Relaxed structures: Zr3Si

In Zr3Si, every Zr atom was replaced by Hf or Ta. Each began in the structure of Zr3Si, and the atoms and the lattice relaxed within its symmetry.

Zr3Si (I4/mmm), relaxed in r2SCAN (our DFT code):
{"group": "I4/mmm", "cell": {"a": 4.181, "c": 9.282}, "sites": [["Si", "2b", 0, 0, 0.5], ["Zr", "2a", 0, 0, 0], ["Zr", "4d", 0, 0.5, 0.25]]}

Zr3Si (I4/mmm), relaxed in PBEsol (our DFT code):
{"group": "I4/mmm", "cell": {"a": 4.141, "c": 9.119}, "sites": [["Si", "2b", 0, 0, 0.5], ["Zr", "2a", 0, 0, 0], ["Zr", "4d", 0, 0.5, 0.25]]}

Zr3Si (I4/mmm), relaxed in N12 (VASP):
{"group": "I4/mmm", "cell": {"a": 4.136, "c": 9.16}, "sites": [["Si", "2b", 0, 0, 0.5], ["Zr", "2a", 0, 0, 0], ["Zr", "4d", 0, 0.5, 0.25]]}

Zr3Si (I4/mmm), relaxed in vdW-DF-cx (VASP):
{"group": "I4/mmm", "cell": {"a": 4.151, "c": 9.153}, "sites": [["Si", "2b", 0, 0, 0.5], ["Zr", "2a", 0, 0, 0], ["Zr", "4d", 0, 0.5, 0.25]]}

Hf3Si (I4/mmm), relaxed in N12 (VASP):
{"group": "I4/mmm", "cell": {"a": 4.091, "c": 9.051}, "sites": [["Hf", "2a", 0, 0, 0], ["Hf", "4d", 0, 0.5, 0.25], ["Si", "2b", 0, 0, 0.5]]}

Hf3Si (I4/mmm), relaxed in vdW-DF-cx (VASP):
{"group": "I4/mmm", "cell": {"a": 4.112, "c": 9.069}, "sites": [["Hf", "2a", 0, 0, 0], ["Hf", "4d", 0, 0.5, 0.25], ["Si", "2b", 0, 0, 0.5]]}

Ta3Si (I4/mmm), unstable to distortion according to a learned potential, relaxed in r2SCAN (our DFT code):
{"group": "I4/mmm", "cell": {"a": 3.892, "c": 8.887}, "sites": [["Si", "2b", 0, 0, 0.5], ["Ta", "2a", 0, 0, 0], ["Ta", "4d", 0, 0.5, 0.25]]}

Ta3Si (I4/mmm), unstable to distortion according to a learned potential, relaxed in PBEsol (our DFT code):
{"group": "I4/mmm", "cell": {"a": 3.866, "c": 8.868}, "sites": [["Si", "2b", 0, 0, 0.5], ["Ta", "2a", 0, 0, 0], ["Ta", "4d", 0, 0.5, 0.25]]}

Ta3Si (I4/mmm), unstable to distortion according to a learned potential, relaxed in N12 (VASP):
{"group": "I4/mmm", "cell": {"a": 3.869, "c": 8.877}, "sites": [["Si", "2b", 0, 0, 0.5], ["Ta", "2a", 0, 0, 0], ["Ta", "4d", 0, 0.5, 0.25]]}

Ta3Si (I4/mmm), unstable to distortion according to a learned potential, relaxed in vdW-DF-cx (VASP):
{"group": "I4/mmm", "cell": {"a": 3.88, "c": 8.877}, "sites": [["Si", "2b", 0, 0, 0.5], ["Ta", "2a", 0, 0, 0], ["Ta", "4d", 0, 0.5, 0.25]]}

Ta3Si (I4/mmm), held on the lattice of Zr3Si, relaxed in r2SCAN (our DFT code):
{"group": "I4/mmm", "cell": {"a": 4.18, "c": 9.282}, "sites": [["Si", "2b", 0, 0, 0.5], ["Ta", "2a", 0, 0, 0], ["Ta", "4d", 0, 0.5, 0.25]]}

Ta3Si (I4/mmm), held on the lattice of Zr3Si, relaxed in PBEsol (our DFT code):
{"group": "I4/mmm", "cell": {"a": 4.141, "c": 9.119}, "sites": [["Si", "2b", 0, 0, 0.5], ["Ta", "2a", 0, 0, 0], ["Ta", "4d", 0, 0.5, 0.25]]}

Ta3Si (I4/mmm), held on the lattice of Zr3Si, relaxed in N12 (VASP):
{"group": "I4/mmm", "cell": {"a": 4.136, "c": 9.159}, "sites": [["Si", "2b", 0, 0, 0.5], ["Ta", "2a", 0, 0, 0], ["Ta", "4d", 0, 0.5, 0.25]]}

Ta3Si (I4/mmm), held on the lattice of Zr3Si, relaxed in vdW-DF-cx (VASP):
{"group": "I4/mmm", "cell": {"a": 4.151, "c": 9.153}, "sites": [["Si", "2b", 0, 0, 0.5], ["Ta", "2a", 0, 0, 0], ["Ta", "4d", 0, 0.5, 0.25]]}
